Relaxed structures: Fm-3m RbBr(100) on Fm-3m Rb2PtCl6(110)

6 cells of RbBr(100) on 2 of Rb2PtCl6(110), with [011] along [001]; the film is strained by +1.4% and −4.4% in the plane and +0.4% along its normal. The learned potential PET-MAD placed the film on the substrate, for up to three pairs of terminations. DFT then relaxed up to 6 Å on each side of the interface, with the rest of the substrate held and the rest of the film rigid, and the same atoms of each slab alone.

The interface (36 Br, 72 Cl, 12 Pt and 60 Rb atoms), relaxed in r2SCAN+rVV10:
180
Lattice="0 9.8356 0 -13.9097 0 0 0 0 56" pbc="T T F"
Cl -12.101 4.913 7.572
Cl -8.768 4.918 7.566
Cl -5.146 4.913 7.572
Cl -1.813 4.918 7.566
Cl -10.43 2.581 9.198
Cl -3.475 2.581 9.198
Pt -10.432 4.92 9.192
Pt -3.477 4.92 9.192
Cl -10.435 7.259 9.191
Cl -3.48 7.259 9.191
Rb -13.908 2.614 9.299
Rb -6.953 2.614 9.299
Rb -6.954 7.222 9.301
Rb 0.001 7.222 9.301
Cl -12.069 4.918 10.875
Cl -8.793 4.92 10.871
Cl -5.114 4.918 10.875
Cl -1.838 4.92 10.871
Cl -12.273 0 10.985
Cl -5.318 0 10.985
Cl -8.592 9.834 10.987
Cl -1.637 9.834 10.987
Pt -6.955 0.002 12.658
Pt 0 0.002 12.658
Cl -6.955 2.335 12.673
Cl 0 2.335 12.673
Rb -10.432 2.467 12.675
Rb -3.477 2.467 12.675
Rb -10.431 7.368 12.673
Rb -3.476 7.368 12.673
Cl -6.954 7.504 12.676
Cl 0.001 7.504 12.676
Cl -12.26 0 14.313
Cl -8.604 0 14.313
Cl -5.305 0 14.313
Cl -1.65 0 14.313
Cl -12.082 4.918 14.491
Cl -8.783 4.918 14.491
Cl -5.127 4.918 14.491
Cl -1.828 4.918 14.491
Rb -6.955 2.459 16.141
Rb 0 2.459 16.141
Cl -10.432 2.585 16.141
Cl -3.477 2.585 16.141
Pt -10.432 4.918 16.141
Pt -3.477 4.918 16.141
Cl -10.432 7.251 16.141
Cl -3.477 7.251 16.141
Rb -6.955 7.377 16.141
Rb 0 7.377 16.141
Cl -12.082 4.918 17.79
Cl -8.783 4.918 17.79
Cl -5.127 4.918 17.79
Cl -1.828 4.918 17.79
Cl -12.26 0 17.969
Cl -8.604 0 17.969
Cl -5.305 0 17.969
Cl -1.65 0 17.969
Pt -6.955 0 19.618
Pt 0 0 19.618
Cl -6.955 2.333 19.618
Cl 0 2.333 19.618
Rb -10.432 2.459 19.618
Rb -3.477 2.459 19.618
Rb -10.432 7.377 19.618
Rb -3.477 7.377 19.618
Cl -6.955 7.503 19.618
Cl 0 7.503 19.618
Cl -12.26 0 21.268
Cl -8.604 0 21.268
Cl -5.305 0 21.268
Cl -1.65 0 21.268
Cl -12.082 4.918 21.446
Cl -8.783 4.918 21.446
Cl -5.127 4.918 21.446
Cl -1.828 4.918 21.446
Rb -13.908 2.456 23.091
Rb -6.953 2.461 23.081
Cl -10.431 2.587 23.096
Cl -3.476 2.587 23.094
Pt -10.432 4.918 23.101
Pt -3.477 4.918 23.101
Cl -10.432 7.249 23.095
Cl -3.476 7.249 23.093
Rb -6.953 7.374 23.082
Rb 0.001 7.38 23.09
Cl -12.07 4.918 24.765
Cl -8.795 4.918 24.765
Cl -5.111 4.919 24.767
Cl -1.837 4.918 24.763
Cl -8.594 9.833 24.843
Cl -5.293 9.832 24.841
Cl -12.257 0 24.855
Cl -1.649 0 24.876
Pt -13.897 -0.001 26.529
Cl -13.898 2.336 26.524
Rb -10.439 2.334 26.539
Cl -6.936 2.332 26.471
Rb -3.448 2.317 26.515
Cl -13.899 7.499 26.523
Rb -10.438 7.502 26.536
Cl -6.938 7.499 26.48
Rb -3.448 7.518 26.515
Pt -6.942 9.833 26.496
Cl -8.625 0.001 28.098
Cl -5.271 0 28.111
Cl -12.219 9.833 28.133
Cl -1.626 0 28.177
Br -11.274 2.496 31.044
Rb -13.679 0.007 31.092
Br -2.092 2.519 31.135
Rb -13.634 4.925 31.145
Br -2.092 7.33 31.141
Br -11.275 7.355 31.052
Rb -8.954 0.008 31.307
Rb -4.377 0.007 31.268
Br -6.675 2.489 31.28
Rb -8.972 4.928 31.337
Br -6.674 7.361 31.28
Rb -4.406 4.925 31.351
Br -13.62 0.003 34.578
Rb -11.31 2.46 34.576
Rb -2.026 2.462 34.606
Br -13.616 4.92 34.584
Rb -11.311 7.382 34.579
Rb -2.026 7.38 34.608
Br -8.998 0.003 34.68
Br -4.341 0.003 34.66
Rb -6.667 2.458 34.669
Br -8.997 4.921 34.674
Br -4.345 4.921 34.696
Rb -6.667 7.383 34.669
Rb -13.623 0.002 38.067
Rb -8.987 0.002 38.067
Rb -4.35 0.002 38.067
Br -11.305 2.461 38.067
Br -6.669 2.461 38.067
Br -2.032 2.461 38.067
Rb -13.623 4.92 38.067
Rb -8.987 4.92 38.067
Rb -4.35 4.92 38.067
Br -11.305 7.379 38.067
Br -6.669 7.379 38.067
Br -2.032 7.379 38.067
Br -13.623 0.002 41.509
Br -8.987 0.002 41.509
Br -4.35 0.002 41.509
Rb -11.305 2.461 41.509
Rb -6.669 2.461 41.509
Rb -2.032 2.461 41.509
Br -13.623 4.92 41.509
Br -8.987 4.92 41.509
Br -4.35 4.92 41.509
Rb -11.305 7.379 41.509
Rb -6.669 7.379 41.509
Rb -2.032 7.379 41.509
Rb -13.612 0.011 44.958
Rb -8.976 0.011 44.958
Rb -4.339 0.011 44.958
Br -11.309 2.462 44.951
Br -6.673 2.462 44.951
Br -2.036 2.462 44.951
Rb -13.612 4.929 44.958
Rb -8.976 4.929 44.958
Rb -4.339 4.929 44.958
Br -11.309 7.379 44.951
Br -6.673 7.379 44.951
Br -2.036 7.379 44.951
Br -13.625 0.002 48.384
Br -8.988 0.002 48.384
Br -4.352 0.002 48.384
Rb -11.305 2.462 48.384
Rb -6.669 2.462 48.384
Rb -2.032 2.462 48.384
Br -13.625 4.92 48.384
Br -8.988 4.92 48.384
Br -4.352 4.92 48.384
Rb -11.305 7.38 48.384
Rb -6.669 7.38 48.384
Rb -2.032 7.38 48.384

The strained slab of Fm-3m RbBr(100) alone (36 Br and 36 Rb atoms), relaxed in r2SCAN+rVV10:
72
Lattice="0 9.8356 0 -13.9097 0 0 0 0 30.24" pbc="T T F"
Rb -13.626 0.011 6.532
Rb -8.995 0.01 6.541
Rb -4.356 0.012 6.525
Br -11.313 2.474 6.534
Br -6.678 2.473 6.529
Br -2.041 2.472 6.532
Rb -13.63 4.928 6.531
Rb -8.995 4.929 6.523
Rb -4.356 4.928 6.545
Br -11.314 7.389 6.533
Br -6.678 7.39 6.53
Br -2.041 7.391 6.53
Br -13.619 0.005 9.959
Br -8.986 0.005 9.967
Br -4.349 0.005 9.96
Rb -11.302 2.463 9.953
Rb -6.665 2.461 9.951
Rb -2.028 2.461 9.952
Br -13.623 4.923 9.953
Br -8.985 4.923 9.953
Br -4.348 4.922 9.968
Rb -11.301 7.378 9.953
Rb -6.665 7.38 9.952
Rb -2.028 7.381 9.952
Br -11.306 2.455 13.4
Br -6.669 2.455 13.4
Br -2.033 2.455 13.4
Rb -13.624 4.914 13.4
Rb -8.988 4.914 13.4
Rb -4.351 4.914 13.4
Br -11.306 7.373 13.4
Br -6.669 7.373 13.4
Br -2.033 7.373 13.4
Rb -13.624 9.832 13.4
Rb -8.988 9.832 13.4
Rb -4.351 9.832 13.4
Rb -11.306 2.455 16.842
Rb -6.669 2.455 16.842
Rb -2.033 2.455 16.842
Br -13.624 4.914 16.842
Br -8.988 4.914 16.842
Br -4.351 4.914 16.842
Rb -11.306 7.373 16.842
Rb -6.669 7.373 16.842
Rb -2.033 7.373 16.842
Br -13.624 9.832 16.842
Br -8.988 9.832 16.842
Br -4.351 9.832 16.842
Rb -13.613 0.005 20.291
Rb -8.976 0.005 20.291
Rb -4.34 0.005 20.291
Br -11.31 2.455 20.285
Br -6.674 2.455 20.285
Br -2.037 2.455 20.285
Rb -13.613 4.923 20.291
Rb -8.976 4.923 20.291
Rb -4.34 4.923 20.291
Br -11.31 7.373 20.285
Br -6.674 7.373 20.285
Br -2.037 7.373 20.285
Rb -11.306 2.456 23.717
Rb -6.669 2.456 23.717
Rb -2.033 2.456 23.717
Br -13.626 4.913 23.717
Br -8.989 4.913 23.717
Br -4.352 4.913 23.717
Rb -11.306 7.374 23.717
Rb -6.669 7.374 23.717
Rb -2.033 7.374 23.717
Br -13.626 9.831 23.717
Br -8.989 9.831 23.717
Br -4.352 9.831 23.717
